Relaxed structures: P63mc CdBr2(0001) [4H polytype] on F-43m InP(111)A

4 cells of CdBr2(0001) on 4 of InP(111)A, with [2-1-10] along [10-1]; the film is strained by +4.3% and +4.3% in the plane and −3.4% along its normal. The learned potential PET-MAD placed the film on the substrate, for up to three pairs of terminations. DFT then relaxed up to 6 Å on each side of the interface, with the rest of the substrate held and the rest of the film rigid, and the same atoms of each slab alone.

The interface (32 Br, 16 Cd, 28 In and 28 P atoms), relaxed in r2SCAN+rVV10:
104
Lattice="8.3241 0 0 4.162 7.2089 0 0 0 60.48" pbc="T T F"
In 2.091 1.188 7.153
P 10.403 6.006 8.231
P 4.054 2.339 8.447
P 8.445 2.329 8.439
P 6.247 6.134 8.451
In 6.249 3.601 8.963
In 10.407 3.769 9.374
In 8.472 7.128 9.378
In 12.339 7.119 9.375
P 6.243 3.603 11.658
P 2.084 3.61 11.904
P 4.159 7.205 11.902
P 8.328 7.207 11.904
In 2.081 1.202 12.672
In 6.243 1.202 12.672
In 4.162 4.806 12.672
In 8.324 4.806 12.672
P 2.081 1.202 15.221
P 6.243 1.202 15.221
P 4.162 4.806 15.221
P 8.324 4.806 15.221
In 4.162 2.403 16.07
In 8.324 2.403 16.07
In 6.243 6.007 16.07
In 10.405 6.007 16.07
P 4.162 2.403 18.619
P 8.324 2.403 18.619
P 6.243 6.007 18.619
P 10.405 6.007 18.619
In 0 0 19.468
In 4.162 0 19.468
In 2.081 3.604 19.468
In 6.243 3.604 19.468
P 0 0 22.017
P 4.162 0 22.017
P 2.081 3.604 22.017
P 6.243 3.604 22.017
In 2.081 1.202 22.867
In 6.243 1.202 22.867
In 4.162 4.806 22.867
In 8.324 4.806 22.867
P 2.079 1.2 25.408
P 6.254 1.204 25.407
P 4.17 4.814 25.407
P 8.335 4.812 25.434
In 4.164 2.404 26.222
In 8.328 2.387 26.307
In 6.231 6.019 26.307
In 10.435 6.025 26.31
P 4.159 2.402 28.819
P 8.322 2.118 28.884
P 5.995 6.148 28.884
P 10.694 6.175 28.888
In 6.393 3.691 29.003
In 10.254 3.708 29.003
In 8.338 7.027 29.003
Br 4.158 0.013 32.227
Br 2.092 3.592 32.227
Br 6.224 3.591 32.229
Br 12.482 7.205 32.205
Cd 4.158 2.399 33.744
Cd 8.321 2.365 33.68
Cd 6.21 6.021 33.679
Cd 10.431 6.02 33.679
Br 8.322 4.803 35.126
Br 2.08 1.198 35.186
Br 6.24 1.199 35.184
Br 4.16 4.801 35.185
Br 2.08 3.599 38.249
Br 6.242 3.599 38.249
Br 4.161 7.204 38.249
Br 8.323 7.204 38.249
Cd 2.081 1.196 39.738
Cd 6.243 1.196 39.738
Cd 4.162 4.801 39.738
Cd 8.324 4.801 39.738
Br 4.161 2.397 41.233
Br 8.323 2.397 41.233
Br 6.242 6.001 41.233
Br 10.404 6.001 41.233
Br 2.078 3.601 44.341
Br 6.24 3.601 44.341
Br 4.159 7.205 44.341
Br 8.321 7.205 44.341
Cd 4.16 2.399 45.831
Cd 8.322 2.399 45.831
Cd 6.241 6.003 45.831
Cd 10.403 6.003 45.831
Br 2.078 1.196 47.327
Br 6.24 1.196 47.327
Br 4.159 4.801 47.327
Br 8.321 4.801 47.327
Br 2.077 3.595 50.429
Br 6.239 3.595 50.429
Br 4.158 7.2 50.429
Br 8.32 7.2 50.429
Cd 2.077 1.192 51.912
Cd 6.239 1.192 51.912
Cd 4.158 4.796 51.912
Cd 8.32 4.796 51.912
Br 4.157 2.393 53.392
Br 8.319 2.393 53.392
Br 6.238 5.998 53.392
Br 10.4 5.998 53.392

The strained slab of P63mc CdBr2(0001) [4H polytype] alone (32 Br and 16 Cd atoms), relaxed in r2SCAN+rVV10:
48
Lattice="8.3241 0 0 4.162 7.2089 0 0 0 34.56" pbc="T T F"
Br 2.083 3.594 6.686
Br 6.245 3.593 6.68
Br 4.164 7.195 6.683
Br 8.326 7.196 6.683
Cd 4.168 2.392 8.162
Cd 8.327 2.392 8.164
Cd 6.247 5.996 8.163
Cd 10.409 5.999 8.165
Br 2.086 1.189 9.642
Br 6.245 1.189 9.647
Br 4.164 4.793 9.641
Br 8.328 4.794 9.645
Br 2.088 3.591 12.737
Br 6.25 3.591 12.737
Br 4.169 7.195 12.737
Br 8.331 7.195 12.737
Cd 2.088 1.187 14.226
Cd 6.25 1.187 14.226
Cd 4.169 4.792 14.226
Cd 8.332 4.792 14.226
Br 4.169 2.388 15.721
Br 8.331 2.388 15.721
Br 6.25 5.992 15.721
Br 10.412 5.992 15.721
Br 2.086 3.592 18.828
Br 6.248 3.592 18.828
Br 4.167 7.196 18.828
Br 8.329 7.196 18.828
Cd 4.168 2.39 20.319
Cd 8.329 2.39 20.319
Cd 6.248 5.994 20.319
Cd 10.411 5.994 20.319
Br 2.086 1.188 21.815
Br 6.248 1.188 21.815
Br 4.167 4.792 21.815
Br 8.329 4.792 21.815
Br 2.084 3.587 24.917
Br 6.247 3.587 24.917
Br 4.165 7.191 24.917
Br 8.327 7.191 24.917
Cd 2.085 1.183 26.4
Cd 6.247 1.183 26.4
Cd 4.166 4.787 26.4
Cd 8.328 4.787 26.4
Br 4.165 2.385 27.88
Br 8.327 2.385 27.88
Br 6.246 5.989 27.88
Br 10.408 5.989 27.88

The interface (32 Br, 16 Cd, 28 In and 28 P atoms), relaxed in r2SCAN+rVV10:
104
Lattice="8.3241 0 0 4.162 7.2089 0 0 0 60.48" pbc="T T F"
P 4.209 2.432 7.556
P 8.28 2.431 7.553
P 6.242 5.951 7.552
In 3.786 0.215 8.646
In 6.245 3.604 8.628
In 0.385 0.223 8.653
In 2.081 3.165 8.652
P 6.245 3.603 11.19
P 10.407 3.626 11.163
P 8.344 7.197 11.162
P 12.468 7.197 11.163
In 2.082 1.201 12.028
In 6.243 1.217 12.013
In 4.178 4.798 12.013
In 8.311 4.798 12.013
P 2.081 1.202 14.569
P 6.243 1.202 14.569
P 4.162 4.806 14.569
P 8.324 4.806 14.569
In 4.162 2.403 15.418
In 8.324 2.403 15.418
In 6.243 6.007 15.418
In 10.405 6.007 15.418
P 4.162 2.403 17.967
P 8.324 2.403 17.967
P 6.243 6.007 17.967
P 10.405 6.007 17.967
In 0 0 18.817
In 4.162 0 18.817
In 2.081 3.604 18.817
In 6.243 3.604 18.817
P 0 0 21.366
P 4.162 0 21.366
P 2.081 3.604 21.366
P 6.243 3.604 21.366
In 2.081 1.202 22.215
In 6.243 1.202 22.215
In 4.162 4.806 22.215
In 8.324 4.806 22.215
P 2.081 1.202 24.764
P 6.243 1.202 24.764
P 4.162 4.806 24.764
P 8.324 4.806 24.764
In 4.166 2.402 25.59
In 8.322 2.398 25.623
In 6.237 6.005 25.564
In 10.409 6.01 25.626
P 6.212 5.966 28.119
P 4.174 2.367 28.159
P 8.35 2.367 28.213
P 10.449 6.004 28.219
In 6.253 3.573 28.936
In 8.301 7.158 28.873
In 2.111 3.58 29.026
In 4.218 7.186 29.113
Br 3.073 0.294 31.397
Br 6.019 3.929 31.584
P 8.33 0.048 31.689
Br 6.087 0.524 31.726
Br 9.843 4.048 31.677
Cd 3.965 5.201 33.218
Cd 1.289 1.609 33.302
Cd 7.963 5.307 33.461
Cd 5.777 1.354 34.462
Br 3.556 2.802 34.571
Br 5.907 6.438 34.924
Br 7.922 2.803 35.054
Br 10.281 6.027 35.089
Br 3.839 0.262 38.041
Br 8.001 0.262 38.041
Br 5.92 3.866 38.041
Br 10.082 3.866 38.041
Cd 3.84 2.665 39.53
Cd 8.002 2.665 39.53
Cd 5.92 6.269 39.53
Cd 10.082 6.269 39.53
Br 1.758 1.464 41.025
Br 5.92 1.464 41.025
Br 3.839 5.069 41.025
Br 8.001 5.069 41.025
Br 3.837 0.26 44.133
Br 7.999 0.26 44.133
Br 5.918 3.865 44.133
Br 10.08 3.865 44.133
Cd 1.756 1.462 45.623
Cd 5.919 1.462 45.623
Cd 3.837 5.067 45.623
Cd 8 5.067 45.623
Br 3.837 2.664 47.12
Br 7.999 2.664 47.12
Br 5.918 6.269 47.12
Br 10.08 6.269 47.12
Br 3.835 0.266 50.221
Br 7.998 0.266 50.221
Br 5.917 3.87 50.221
Br 10.079 3.87 50.221
Cd 3.836 2.669 51.704
Cd 7.998 2.669 51.704
Cd 5.917 6.274 51.704
Cd 10.079 6.274 51.704
Br 1.754 1.467 53.184
Br 5.916 1.467 53.184
Br 3.835 5.072 53.184
Br 7.997 5.072 53.184
